Relaxed point defects in GeSi2 (I41/amd)

Each is one defect in a periodic cell, named by the atoms that it adds and removes. Nearby atoms may have rearranged, and its site needn't be the most stable one. Unless it was free, the lattice is the bulk crystal's, which may come from another functional.

One Ge vacancy (Ge17Si36, charge -2), loosely relaxed in r2SCAN:
53
Lattice="-5.8454 -5.8454 -8.2637 -5.8454 5.8454 -8.2637 5.8454 -5.8454 -8.2637" pbc="T T T"
Ge -5.845 -3.881 -20.652
Si -5.844 -1.93 -19.25
Si -7.83 -1.938 -17.954
Si -3.859 -1.936 -17.951
Si -3.884 -5.85 -17.932
Ge -3.874 -3.886 -16.531
Ge -7.91 -0.007 -16.526
Ge -3.778 -0.003 -16.526
Si -1.896 -7.825 -15.165
Si -1.891 -3.877 -15.167
Si -10.011 -0.027 -15.17
Si -1.67 0.009 -15.178
Si -5.844 -3.9 -15.146
Si -5.844 0.002 -15.119
Si -1.936 -5.851 -13.858
Si -5.842 -1.953 -13.795
Si -1.929 -1.926 -13.821
Si -9.755 1.912 -13.815
Ge -0.001 -5.853 -12.433
Ge -3.868 -5.845 -12.421
Ge -7.785 -1.964 -12.374
Ge -3.897 -1.964 -12.379
Ge 0 -1.976 -12.384
Ge -7.788 1.974 -12.366
Ge -3.905 1.972 -12.364
Si -7.715 -3.929 -10.975
Si -3.979 -3.931 -10.968
Si -0.002 -3.928 -10.985
Si -7.76 0.001 -10.988
Si -3.929 -0.002 -10.989
Si 0 -0.004 -10.995
Si -7.703 3.943 -10.951
Si -1.987 -3.919 -9.688
Si 1.984 -3.918 -9.692
Si -1.961 -0.006 -9.668
Si -5.845 -0.003 -9.596
Si -5.859 -4.379 -9.472
Si -5.835 4.415 -9.427
Ge -5.85 -2.121 -8.402
Ge -5.842 2.115 -8.404
Ge -1.971 -1.97 -8.268
Ge 1.969 -1.97 -8.27
Ge -1.969 1.959 -8.268
Si -3.955 -1.986 -6.904
Si 0 -1.954 -6.883
Si -3.95 1.962 -6.901
Si -3.91 -0.013 -5.595
Si -0.002 -3.895 -5.523
Si 3.901 -3.92 -5.541
Si 0 -0.004 -5.536
Si -3.903 3.902 -5.541
Ge -1.978 -0.002 -4.159
Si 1.859 -1.906 -2.694

One Ge vacancy (Ge17Si36, charge +1, atomic moments summing to 0.4 μB), relaxed in r2SCAN:
53
Lattice="-5.8454 -5.8454 -8.2637 -5.8454 5.8454 -8.2637 5.8454 -5.8454 -8.2637" pbc="T T T"
Ge -5.846 -3.897 -20.657
Si -1.945 -5.846 -19.258
Si -5.845 -1.946 -19.266
Si -3.897 -5.852 -17.937
Si -7.788 -1.966 -17.937
Si -3.901 -1.965 -17.936
Ge -0.001 -7.808 -16.526
Ge -3.896 -3.909 -16.531
Si -1.952 -7.785 -15.14
Si -5.843 -3.908 -15.138
Si -1.947 -3.909 -15.145
Si -9.682 0.001 -15.076
Si -5.845 -0.002 -15.104
Si -2.007 0.004 -15.077
Si -1.931 -9.727 -13.807
Si -1.948 -5.846 -13.799
Si -5.845 -1.965 -13.799
Si -1.925 -1.966 -13.814
Ge -3.897 -5.848 -12.411
Ge 0 -5.847 -12.408
Ge 0 -1.95 -12.396
Ge -7.782 -1.949 -12.389
Ge -3.908 -1.949 -12.389
Ge -7.782 1.949 -12.387
Ge -3.907 1.949 -12.388
Si -3.897 -7.769 -10.986
Si 3.898 -7.766 -10.984
Si -3.898 -3.931 -10.982
Si 0 -3.901 -11.004
Si 3.898 -3.927 -10.984
Si -3.9 -0.001 -10.995
Si 0 -0.002 -11.001
Si -5.848 -3.883 -9.665
Si -1.943 -3.893 -9.674
Si 1.942 -3.892 -9.675
Si -5.845 -0.004 -9.663
Si -1.948 -0.007 -9.673
Si -5.843 3.878 -9.672
Ge -1.962 -5.852 -8.3
Ge 1.963 -5.851 -8.3
Ge -1.949 -1.952 -8.268
Ge 1.947 -1.951 -8.268
Ge -1.945 1.936 -8.268
Ge -5.842 1.959 -8.268
Si -3.895 -1.94 -6.877
Si -0.001 -1.946 -6.876
Si -3.893 1.936 -6.879
Si -3.917 -3.882 -5.545
Si 0 -3.887 -5.533
Si -3.897 -0.001 -5.536
Si 0 -0.004 -5.537
Si -3.916 3.879 -5.548
Ge -1.948 -0.001 -4.147

One Ge vacancy (Ge17Si36, charge -1, atomic moments summing to 0.4 μB), loosely relaxed in r2SCAN:
53
Lattice="-5.8454 -5.8454 -8.2637 -5.8454 5.8454 -8.2637 5.8454 -5.8454 -8.2637" pbc="T T T"
Ge -5.845 -3.884 -20.644
Si -7.814 -1.934 -17.952
Si -3.872 -1.933 -17.95
Si -3.885 -5.849 -17.929
Ge -3.881 -3.882 -16.537
Ge -7.859 -0.007 -16.52
Ge -3.831 -0.004 -16.52
Si -1.904 -7.83 -15.176
Si -1.902 -3.862 -15.177
Si -5.844 -3.895 -15.15
Si -9.811 -0.008 -15.067
Si -5.845 -0.003 -15.096
Si -1.879 0.009 -15.066
Si -1.919 -5.846 -13.884
Si -5.845 -1.964 -13.781
Si -1.951 -1.955 -13.78
Ge -3.853 -5.849 -12.469
Ge 0 -5.848 -12.445
Ge 0 -1.965 -12.378
Ge -7.768 -1.976 -12.344
Ge -3.921 -1.976 -12.344
Ge -7.769 1.974 -12.346
Ge -3.922 1.975 -12.345
Si 0.002 -7.769 -10.994
Si -3.947 -7.729 -10.984
Si -3.945 -3.971 -10.98
Si -0.001 -3.927 -10.995
Si -7.762 -0.001 -10.976
Si -3.928 0 -10.976
Si 0.001 -0.001 -10.988
Si -1.97 -3.922 -9.684
Si 1.967 -3.921 -9.686
Si -1.959 -0.004 -9.666
Si -5.852 -4.401 -9.579
Si -5.845 -0.001 -9.593
Si -5.839 4.396 -9.576
Ge -5.847 -2.16 -8.396
Ge -5.842 2.156 -8.392
Ge -1.964 -1.971 -8.274
Ge 1.962 -1.971 -8.274
Ge -1.961 1.962 -8.274
Si -3.944 -1.989 -6.914
Si -0.001 -1.957 -6.887
Si -3.939 1.98 -6.911
Si -3.925 -0.006 -5.62
Si 0 -0.003 -5.554
Si -3.892 -3.895 -5.515
Si 0 -3.887 -5.518
Si 3.888 -3.887 -5.51
Si -3.889 3.884 -5.511
Ge -1.992 -0.005 -4.205
Si -1.895 -1.882 -2.715
Si -1.902 1.876 -2.721

One Ge vacancy (Ge17Si36, charge -3, atomic moments summing to 0.5 μB), loosely relaxed in r2SCAN:
53
Lattice="-5.8454 -5.8454 -8.2637 -5.8454 5.8454 -8.2637 5.8454 -5.8454 -8.2637" pbc="T T T"
Ge -5.845 -3.902 -20.704
Si -5.845 -1.956 -19.278
Si -7.814 -1.932 -17.96
Si -3.876 -1.933 -17.959
Si -3.888 -5.851 -17.937
Ge -3.881 -3.884 -16.531
Ge -7.851 -0.006 -16.511
Ge -3.839 -0.007 -16.51
Si -9.962 -0.019 -15.272
Si -1.726 -0.012 -15.273
Si -1.902 -7.84 -15.161
Si -1.899 -3.872 -15.162
Si -5.844 -3.895 -15.132
Si -5.845 0.004 -15.113
Si -1.944 -5.856 -13.861
Si -9.731 -1.907 -13.831
Si -5.845 -1.948 -13.77
Si -1.957 -1.905 -13.834
Si -9.73 1.882 -13.836
Si -5.845 1.95 -13.76
Si -1.963 1.882 -13.834
Ge -3.865 -5.85 -12.408
Ge 0 -5.856 -12.443
Ge -7.799 -1.978 -12.364
Ge -3.891 -1.977 -12.364
Ge 0 -1.96 -12.431
Ge -7.799 1.991 -12.353
Ge -3.891 1.992 -12.354
Si 0 -3.908 -11.013
Si -7.758 0.003 -10.985
Si -3.932 0.004 -10.985
Si 0 -0.004 -11.011
Si -7.711 -3.94 -10.941
Si -3.979 -3.941 -10.938
Si -7.696 3.952 -10.912
Si -3.994 3.951 -10.916
Si -1.968 -3.923 -9.694
Si 1.969 -3.925 -9.696
Si -1.957 -0.004 -9.674
Si -5.845 0.001 -9.587
Si -5.848 -4.415 -9.437
Si -5.841 4.479 -9.368
Ge -5.846 -2.132 -8.391
Ge -5.844 2.133 -8.394
Ge -1.962 -1.972 -8.268
Ge 1.962 -1.974 -8.268
Ge -1.962 1.963 -8.268
Si -3.944 -1.994 -6.898
Si 0 -1.956 -6.868
Si -3.945 1.973 -6.898
Si -3.9 -0.01 -5.597
Si 0.001 -0.002 -5.52
Ge -1.98 -0.005 -4.144

One Si vacancy (Ge18Si35, charge +2), relaxed in r2SCAN:
53
Lattice="-5.8454 -5.8454 -8.2637 -5.8454 5.8454 -8.2637 5.8454 -5.8454 -8.2637" pbc="T T T"
Ge -5.847 -3.676 -20.779
Si -9.744 -1.939 -19.266
Si -1.946 -1.94 -19.266
Si -5.847 -1.916 -19.199
Si -3.794 -5.844 -17.85
Si -7.819 -1.927 -17.92
Si -3.874 -1.93 -17.923
Ge -7.779 -3.868 -16.525
Ge -3.914 -3.871 -16.529
Ge -7.785 0.005 -16.506
Ge -3.906 0 -16.507
Si -9.757 0.002 -15.156
Si -1.935 0.004 -15.155
Si -1.922 -7.778 -15.127
Si -5.845 -3.892 -15.115
Si -1.923 -3.915 -15.129
Si -5.845 0.003 -15.115
Si -5.845 -5.843 -13.8
Si -1.955 -5.846 -13.787
Si -9.7 -1.918 -13.806
Si -5.845 -1.945 -13.796
Si -1.989 -1.917 -13.806
Si -9.705 1.92 -13.803
Si -1.987 1.921 -13.801
Ge 0.002 -2.192 -12.537
Ge -3.905 -5.843 -12.402
Ge 0 -5.846 -12.412
Ge -7.778 -1.958 -12.394
Ge -3.912 -1.957 -12.394
Ge -7.78 1.961 -12.394
Ge -3.915 1.961 -12.395
Si -3.898 -3.902 -11.002
Si 3.898 -3.904 -11.003
Si -7.789 0.002 -11.028
Si -3.901 0.002 -11.028
Si 0.002 -3.929 -10.936
Si -5.845 -3.905 -9.684
Si -1.971 -3.911 -9.659
Si 1.973 -3.913 -9.657
Si -5.845 3.906 -9.683
Si -5.845 0.001 -9.632
Si -2.051 0.009 -9.586
Ge -5.845 -1.97 -8.278
Ge -1.93 -1.968 -8.267
Ge 1.934 -1.97 -8.264
Ge -5.845 1.97 -8.278
Si -3.923 -1.928 -6.865
Si 0.001 -1.947 -6.853
Si -3.922 1.934 -6.865
Si -0.002 -3.895 -5.532
Si -3.89 0.003 -5.523
Ge -1.94 0.001 -4.139
Ge -0.001 0.001 -0.021

One Si vacancy (Ge18Si35, charge -2), loosely relaxed in r2SCAN:
53
Lattice="-5.8454 -5.8454 -8.2637 -5.8454 5.8454 -8.2637 5.8454 -5.8454 -8.2637" pbc="T T T"
Ge -5.846 -5.842 -24.773
Si -7.713 -3.908 -22.025
Si -3.977 -3.912 -22.02
Ge -5.854 -4.332 -20.419
Si -5.848 -2.077 -19.382
Si -2.009 -5.847 -19.271
Si -9.73 -1.958 -19.265
Si -1.961 -1.957 -19.264
Si -4.046 -5.861 -17.997
Si -7.753 -1.967 -17.963
Si -3.941 -1.969 -17.966
Ge -3.887 -7.775 -16.552
Ge -3.891 -3.929 -16.562
Ge 0.003 -7.796 -16.517
Ge -0.001 -3.887 -16.516
Si -5.846 -3.888 -15.15
Si -5.846 -0.003 -15.166
Si -1.944 -7.81 -15.102
Si -1.945 -3.866 -15.099
Si -9.724 0.001 -15.119
Si -1.968 0.002 -15.119
Si -1.921 -5.839 -13.793
Si 1.921 -5.841 -13.794
Si -5.845 -1.943 -13.81
Si 1.861 -1.928 -13.751
Si -1.862 -1.923 -13.747
Ge -3.892 -5.844 -12.406
Ge -7.817 -1.941 -12.426
Ge -3.873 -1.939 -12.423
Ge -7.818 1.941 -12.421
Ge -3.873 1.942 -12.426
Ge 0 -5.839 -12.335
Ge 0.009 -1.482 -12.127
Si 0.001 -3.76 -11.114
Si -3.884 -3.885 -11
Si 3.884 -3.885 -10.999
Si -3.835 0.002 -11.008
Si -5.845 -3.899 -9.673
Si -1.906 -3.884 -9.699
Si 1.906 -3.887 -9.697
Si -5.844 0.003 -9.655
Si -1.796 0.005 -9.737
Si -5.845 3.905 -9.673
Ge 1.951 -5.852 -8.31
Ge -1.953 -5.849 -8.31
Ge -1.951 -1.922 -8.297
Ge -1.96 1.922 -8.292
Si 0 -1.962 -6.882
Si -3.898 -1.966 -6.838
Si -3.901 1.978 -6.835
Si -0.001 -3.909 -5.544
Si 0 -0.001 -5.549
Ge -1.954 0.002 -4.141

One Si vacancy (Ge18Si35, charge -4), loosely relaxed in r2SCAN:
53
Lattice="-5.8454 -5.8454 -8.2637 -5.8454 5.8454 -8.2637 5.8454 -5.8454 -8.2637" pbc="T T T"
Si -7.715 -3.918 -21.975
Si -3.964 -3.92 -21.975
Ge -5.833 -4.353 -20.375
Si -1.949 -9.721 -19.264
Si -5.841 -2.074 -19.349
Si -1.945 -1.961 -19.265
Si -1.948 -5.843 -19.219
Si -4.067 -5.856 -18.204
Si -7.767 -1.989 -17.959
Si -3.918 -1.981 -17.956
Ge -3.869 -7.706 -16.596
Ge -3.866 -3.992 -16.602
Ge -0.001 -7.793 -16.479
Ge 0.001 -3.891 -16.473
Ge 0 0 -16.487
Si -5.845 -3.922 -15.217
Si -5.844 -0.005 -15.181
Si -1.968 -7.828 -15.091
Si -1.968 -3.843 -15.085
Si -9.719 -0.006 -15.099
Si -1.972 -0.002 -15.099
Si -5.851 -1.975 -13.853
Si -1.921 -5.838 -13.788
Si 1.922 -5.834 -13.788
Si -1.866 -1.914 -13.686
Si 1.852 -1.917 -13.687
Ge -3.896 -5.846 -12.408
Ge -7.789 -1.923 -12.43
Ge -3.913 -1.931 -12.43
Ge -7.78 1.928 -12.425
Ge -3.901 1.921 -12.426
Ge 0 -5.827 -12.33
Ge -0.014 -1.402 -12.031
Si -0.004 -3.741 -11.077
Si -3.9 -3.882 -10.999
Si -3.899 -0.007 -10.956
Si -3.897 3.879 -11.003
Si -1.781 -0.032 -9.937
Si -5.847 -3.895 -9.651
Si -1.927 -3.877 -9.686
Si 1.923 -3.867 -9.69
Si -5.843 3.895 -9.653
Si -5.846 0.005 -9.643
Ge -1.964 -5.858 -8.309
Ge 1.965 -5.848 -8.31
Ge -1.979 -1.874 -8.323
Ge -1.974 1.842 -8.345
Si 0.002 -1.934 -6.943
Si -3.881 -1.982 -6.824
Si -3.873 2.003 -6.825
Si 0.004 -3.883 -5.585
Si 0 -0.002 -5.563
Ge -1.948 0.004 -4.144

One Si vacancy (Ge18Si35, charge +1, atomic moments summing to 0.5 μB), relaxed in r2SCAN:
53
Lattice="-5.8454 -5.8454 -8.2637 -5.8454 5.8454 -8.2637 5.8454 -5.8454 -8.2637" pbc="T T T"
Si -3.901 -7.763 -22.04
Si -3.901 -3.93 -22.04
Ge -5.848 -3.931 -20.609
Si -1.943 -9.746 -19.267
Si -5.847 -1.957 -19.262
Si -9.748 -1.942 -19.268
Si -1.944 -1.942 -19.268
Si -3.782 -5.844 -17.87
Si -7.8 -1.932 -17.945
Si -3.893 -1.936 -17.946
Ge -7.789 -3.87 -16.543
Ge -3.905 -3.874 -16.544
Ge 0 -3.876 -16.525
Ge -0.001 -0.001 -16.519
Si -1.93 -7.798 -15.111
Si -5.846 -3.897 -15.141
Si -1.928 -3.888 -15.109
Si -9.739 -0.001 -15.136
Si -5.845 0.001 -15.145
Si -1.952 0.001 -15.136
Si -1.947 -5.844 -13.797
Si -5.844 -1.949 -13.814
Si -1.943 -1.914 -13.775
Si -1.944 1.918 -13.777
Ge -3.901 -5.844 -12.412
Ge 0 -5.845 -12.4
Ge -7.783 -1.961 -12.413
Ge -3.906 -1.959 -12.412
Ge -7.783 1.963 -12.413
Ge -3.909 1.964 -12.415
Ge 0.004 -1.912 -12.348
Si -3.901 -3.9 -11.005
Si 0.002 -3.885 -11
Si -7.776 0.001 -11.043
Si -3.914 0.003 -11.043
Si -5.845 -3.909 -9.672
Si -1.952 -3.909 -9.685
Si 1.954 -3.912 -9.682
Si -5.846 3.908 -9.672
Si -5.845 0.002 -9.629
Si -2.062 0.008 -9.607
Ge -1.948 -5.841 -8.27
Ge 1.948 -5.847 -8.269
Ge -5.846 -1.968 -8.264
Ge -1.938 -1.969 -8.287
Ge 1.941 -1.972 -8.283
Si -0.001 -1.944 -6.879
Si -3.918 -1.952 -6.847
Si -3.914 1.958 -6.846
Si -0.001 -3.894 -5.554
Si -3.898 0.002 -5.534
Si -0.001 0.001 -5.549
Ge -1.944 0.001 -4.147

One Si vacancy (Ge18Si35, charge -1, atomic moments summing to 0.4 μB), relaxed in r2SCAN:
53
Lattice="-5.8454 -5.8454 -8.2637 -5.8454 5.8454 -8.2637 5.8454 -5.8454 -8.2637" pbc="T T T"
Si -7.721 -3.912 -22.005
Si -3.973 -3.921 -22
Ge -5.858 -4.208 -20.428
Si -5.848 -2.026 -19.355
Si -1.947 -9.741 -19.269
Si -9.742 -1.945 -19.27
Si -1.952 -1.946 -19.269
Si -7.77 -1.941 -17.966
Si -3.924 -1.946 -17.966
Si -3.885 -5.856 -17.939
Ge -3.892 -3.899 -16.562
Ge 0.001 -7.802 -16.524
Ge -0.001 -3.886 -16.521
Ge 0 0 -16.507
Si -5.845 -3.897 -15.16
Si -5.845 -0.001 -15.157
Si -1.939 -7.82 -15.103
Si -1.939 -3.859 -15.1
Si -9.74 -0.005 -15.103
Si -1.952 -0.001 -15.103
Si -1.931 -5.841 -13.812
Si -5.843 -1.954 -13.821
Si -1.861 -1.925 -13.729
Si 1.865 -1.933 -13.734
Ge -3.893 -5.843 -12.42
Ge 0 -5.841 -12.374
Ge -7.803 -1.958 -12.431
Ge -3.882 -1.955 -12.429
Ge -7.805 1.959 -12.426
Ge -3.891 1.961 -12.43
Ge 0.013 -1.611 -12.148
Si 0.001 -3.809 -11.094
Si -3.895 -3.895 -11.007
Si -7.804 -0.001 -11.041
Si -3.886 0.004 -11.041
Si -5.843 -3.906 -9.669
Si -1.922 -3.904 -9.705
Si 1.924 -3.909 -9.706
Si -5.845 0.002 -9.653
Si -1.959 0.017 -9.677
Si -5.847 3.906 -9.67
Ge -1.962 -5.844 -8.282
Ge 1.962 -5.849 -8.282
Ge 1.957 -1.959 -8.295
Ge -1.948 -1.947 -8.304
Ge -1.96 1.957 -8.29
Si 0 -1.947 -6.895
Si -3.906 -1.978 -6.84
Si -3.907 1.982 -6.836
Si -0.003 -3.894 -5.558
Si -0.001 0.001 -5.557
Si -3.914 0.001 -5.549
Ge -1.953 0.001 -4.155

One Si vacancy (Ge18Si35, charge -3, atomic moments summing to 0.5 μB), loosely relaxed in r2SCAN:
53
Lattice="-5.8454 -5.8454 -8.2637 -5.8454 5.8454 -8.2637 5.8454 -5.8454 -8.2637" pbc="T T T"
Ge -5.844 -5.845 -24.762
Si -7.712 -3.912 -22.007
Si -3.974 -3.914 -22.005
Ge -5.843 -4.327 -20.424
Si -5.844 -2.076 -19.372
Si -1.96 -9.726 -19.262
Si -1.957 -1.961 -19.263
Si -1.979 -5.846 -19.247
Si -4.047 -5.858 -18.081
Si -7.755 -1.982 -17.961
Si -3.935 -1.979 -17.96
Ge -3.877 -7.744 -16.567
Ge -3.877 -3.958 -16.571
Ge -0.001 -7.792 -16.501
Ge 0.001 -3.892 -16.496
Si -5.846 -3.903 -15.18
Si -5.845 -0.007 -15.173
Si -1.955 -7.817 -15.097
Si -1.954 -3.853 -15.092
Si -9.719 -0.003 -15.111
Si -1.971 -0.001 -15.111
Si -1.92 -5.837 -13.79
Si 1.92 -5.837 -13.79
Si -5.846 -1.96 -13.824
Si -1.858 -1.917 -13.718
Si 1.854 -1.92 -13.72
Ge -3.894 -5.845 -12.407
Ge -7.808 -1.933 -12.428
Ge -3.885 -1.935 -12.426
Ge -7.806 1.934 -12.426
Ge -3.881 1.931 -12.429
Ge 0 -5.831 -12.332
Ge -0.002 -1.438 -12.09
Si -0.002 -3.747 -11.102
Si -3.888 -3.884 -10.997
Si -3.866 -0.002 -10.983
Si -3.887 3.881 -11.001
Si -1.798 -0.017 -9.817
Si -5.846 -3.898 -9.665
Si -1.909 -3.879 -9.693
Si 1.907 -3.876 -9.693
Si -5.846 0.005 -9.657
Si -5.844 3.899 -9.666
Ge -1.958 -5.855 -8.312
Ge 1.958 -5.851 -8.312
Ge -1.969 -1.902 -8.301
Ge -1.969 1.883 -8.309
Si 0 -1.952 -6.911
Si -3.892 -1.972 -6.833
Si -3.889 1.992 -6.829
Si 0.001 -3.898 -5.559
Si -0.001 -0.003 -5.556
Ge -1.952 0.002 -4.143

One interstitial Ge atom (Ge19Si36, charge -2), relaxed in r2SCAN:
55
Lattice="-5.8454 -5.8454 -8.2637 -5.8454 5.8454 -8.2637 5.8454 -5.8454 -8.2637" pbc="T T T"
Si -7.782 -3.897 -22.03
Si -3.91 -3.891 -22.023
Ge -5.85 -3.884 -20.621
Si -1.949 -5.853 -19.27
Si -5.843 -5.843 -19.229
Si -9.738 -1.936 -19.237
Si -5.849 -1.947 -19.211
Si -1.958 -1.949 -19.221
Si -3.885 -5.851 -17.91
Si -7.793 -1.91 -17.896
Si -3.908 -1.916 -17.887
Ge 0.009 -7.811 -16.507
Ge -7.794 -3.876 -16.503
Ge -3.895 -3.888 -16.507
Ge 0.001 -3.876 -16.505
Ge -7.734 0.01 -16.435
Ge -3.997 -0.009 -16.424
Si -1.937 -7.807 -15.116
Si -5.843 -3.889 -15.105
Si -1.94 -3.888 -15.117
Si -9.684 0.006 -15.017
Si -5.865 0.002 -15.022
Si -2.033 -0.003 -15.03
Si -5.842 -5.844 -13.785
Si -1.944 -5.845 -13.784
Si -1.934 -1.949 -13.77
Si 1.938 -1.949 -13.754
Si -5.846 -1.959 -13.738
Si -5.847 1.963 -13.737
Ge -3.888 -5.834 -12.394
Ge 0.004 -5.843 -12.369
Ge -7.813 -2.002 -12.374
Ge -3.86 -1.951 -12.4
Ge -0.002 -1.959 -12.356
Ge -7.823 1.977 -12.382
Ge -3.87 1.986 -12.389
Si -3.86 -3.865 -10.991
Si -3.892 0.013 -10.999
Si 0.007 -3.894 -10.946
Si 3.917 -3.931 -10.939
Si -5.803 -3.865 -9.69
Si -5.84 0.002 -9.665
Si -5.85 3.87 -9.685
Si -1.93 -3.919 -9.638
Si 1.958 -3.942 -9.62
Si -1.956 0.006 -9.641
Ge -4.575 -5.865 -8.912
Ge 4.502 -5.814 -8.928
Ge -1.944 -1.957 -8.24
Ge 1.956 -1.968 -8.243
Si -3.899 -1.952 -6.846
Si 0.006 -1.953 -6.84
Si -3.903 1.961 -6.844
Si -3.893 0.001 -5.514
Ge -1.948 -0.007 -4.132

One interstitial Ge atom (Ge19Si36, charge +1, atomic moments summing to 0.4 μB), relaxed in r2SCAN:
55
Lattice="-5.8454 -5.8454 -8.2637 -5.8454 5.8454 -8.2637 5.8454 -5.8454 -8.2637" pbc="T T T"
Si -7.785 -3.903 -22.027
Ge -5.814 -3.902 -20.666
Si -1.94 -5.844 -19.262
Si -9.723 -1.956 -19.26
Si -5.848 -1.958 -19.259
Si -1.941 -1.961 -19.261
Si -3.895 -5.819 -17.959
Si -3.896 -1.992 -17.959
Si -7.785 -1.966 -17.93
Ge -7.784 -3.904 -16.512
Ge -3.896 -3.906 -16.51
Ge -11.617 -0.068 -16.53
Ge -3.959 -0.068 -16.53
Ge -7.786 -0.027 -16.524
Si -1.938 -7.717 -15.106
Si -5.838 -3.905 -15.121
Si -1.939 -3.905 -15.14
Si -1.944 -0.095 -15.101
Si -9.699 -0.017 -15.113
Si -5.875 -0.017 -15.11
Si -5.836 -5.841 -13.779
Si -5.839 -1.967 -13.781
Si -1.937 -5.808 -13.747
Si -1.944 -2.005 -13.746
Ge -3.895 -5.852 -12.392
Ge 0.016 -5.853 -12.389
Ge -7.789 -1.946 -12.398
Ge -3.899 -1.949 -12.391
Ge 0.012 -1.949 -12.392
Ge -7.787 1.943 -12.404
Ge -3.909 1.943 -12.401
Si -3.798 -3.9 -11.014
Si -0.083 -3.9 -11.013
Si -3.879 0 -10.996
Si -0.003 0 -10.997
Si -5.736 -3.904 -9.73
Si 1.855 -3.907 -9.729
Si -5.83 0.027 -9.695
Si -1.941 0.003 -9.666
Si -5.831 3.855 -9.696
Si -1.94 -3.904 -9.629
Ge 3.906 -3.912 -8.287
Ge -5.765 -1.898 -8.267
Ge -1.936 -1.935 -8.259
Ge 1.89 -1.897 -8.268
Ge -5.829 1.941 -8.247
Si -3.886 1.941 -6.86
Si -3.85 -1.943 -6.848
Si -0.024 -1.946 -6.846
Si -3.881 -3.903 -5.535
Si 0.001 -3.904 -5.531
Si -3.891 0.005 -5.516
Si -3.894 3.879 -5.519
Ge -1.943 -0.017 -4.135
Si -1.942 1.939 -2.759

One interstitial Ge atom (Ge19Si36, charge -1, atomic moments summing to 0.4 μB), loosely relaxed in r2SCAN:
55
Lattice="-5.8454 -5.8454 -8.2637 -5.8454 5.8454 -8.2637 5.8454 -5.8454 -8.2637" pbc="T T T"
Ge -5.846 -3.885 -20.629
Si -1.953 -5.849 -19.262
Si -5.843 -5.844 -19.234
Si -9.721 -1.931 -19.232
Si -5.849 -1.946 -19.212
Si -1.974 -1.94 -19.228
Si -3.889 -5.848 -17.909
Si -7.784 -1.918 -17.885
Si -3.914 -1.922 -17.885
Ge 0.008 -7.793 -16.495
Ge -7.789 -3.886 -16.502
Ge -3.899 -3.891 -16.504
Ge 0.003 -3.896 -16.493
Ge -7.721 0.005 -16.43
Ge -3.994 -0.004 -16.426
Si -1.943 -7.797 -15.113
Si -5.843 -3.889 -15.105
Si -1.947 -3.896 -15.113
Si -9.665 0.001 -15.009
Si -5.857 0.002 -15.019
Si -2.04 -0.003 -15.018
Si -1.939 -9.731 -13.765
Si 1.941 -9.728 -13.76
Si -5.844 -5.843 -13.788
Si -1.944 -5.845 -13.779
Si -1.933 -1.96 -13.767
Si 1.944 -1.962 -13.755
Si -5.845 -1.964 -13.739
Si -5.846 1.969 -13.737
Ge -3.893 -5.838 -12.399
Ge 0.002 -5.843 -12.368
Ge -7.81 -1.987 -12.374
Ge -3.866 -1.96 -12.391
Ge 0.002 -1.958 -12.363
Ge -7.816 1.977 -12.376
Ge -3.874 1.986 -12.382
Si -3.86 -3.884 -10.985
Si 3.887 -3.918 -10.953
Si -3.886 0.009 -10.998
Si 0.003 -3.895 -10.946
Si -5.82 -3.822 -9.711
Si -5.842 0.001 -9.675
Si -5.848 3.826 -9.704
Si -1.934 -3.921 -9.625
Si 1.941 -3.929 -9.618
Si -1.951 0.004 -9.645
Ge -4.575 -5.853 -8.934
Ge 4.53 -5.829 -8.95
Ge -1.941 -1.952 -8.241
Ge 1.949 -1.958 -8.239
Si 0.003 -1.952 -6.84
Si -3.892 -1.949 -6.846
Si -3.894 1.953 -6.844
Si -3.896 0 -5.513
Ge -1.948 -0.001 -4.134

One interstitial Si atom (Ge18Si37, charge -2), loosely relaxed in r2SCAN:
55
Lattice="-5.8454 -5.8454 -8.2637 -5.8454 5.8454 -8.2637 5.8454 -5.8454 -8.2637" pbc="T T T"
Si -7.779 -3.905 -22.04
Ge -5.85 -3.884 -20.623
Si -1.945 -5.864 -19.272
Si -5.842 -5.843 -19.23
Si -1.971 -1.952 -19.228
Si -5.859 -1.946 -19.212
Si -3.882 -5.854 -17.912
Si -7.809 -1.907 -17.897
Si -3.914 -1.921 -17.893
Ge 0.008 -7.81 -16.504
Ge -7.794 -3.874 -16.506
Ge -3.893 -3.891 -16.509
Ge -0.005 -3.871 -16.507
Ge -7.734 0.016 -16.441
Ge -3.968 -0.016 -16.435
Si -1.937 -7.804 -15.111
Si -5.842 -3.888 -15.108
Si -1.942 -3.891 -15.113
Si -1.987 -0.002 -15.08
Si -9.668 0.008 -14.998
Si -5.852 -0.002 -15.037
Si 1.941 -9.728 -13.753
Si -5.843 -5.843 -13.789
Si -1.948 -5.845 -13.778
Si -1.926 -1.941 -13.783
Si -5.845 -1.957 -13.743
Si 1.95 -1.954 -13.745
Si -5.844 1.959 -13.746
Ge -3.893 -5.828 -12.39
Ge 0.002 -5.842 -12.368
Ge -7.802 -2.028 -12.362
Ge 0.001 -1.957 -12.36
Ge -3.854 -1.942 -12.411
Ge -7.814 1.969 -12.384
Ge -3.868 1.994 -12.393
Si -3.866 -3.852 -10.994
Si -3.891 0.018 -11.005
Si -3.918 3.918 -10.965
Si 3.922 -3.967 -10.916
Si 0.007 -3.892 -10.947
Si -5.809 -3.882 -9.672
Si -5.839 0.003 -9.667
Si -5.891 3.898 -9.67
Si -1.935 -3.913 -9.643
Si 1.959 -3.948 -9.618
Si -1.957 0.009 -9.645
Ge -4.599 -5.868 -8.884
Si 4.518 -5.802 -8.936
Ge -1.943 -1.953 -8.242
Ge 1.957 -1.971 -8.243
Si -3.897 -1.95 -6.847
Si 0.008 -1.954 -6.842
Si -3.904 1.966 -6.848
Si -3.896 0.005 -5.518
Ge -1.95 -0.015 -4.14
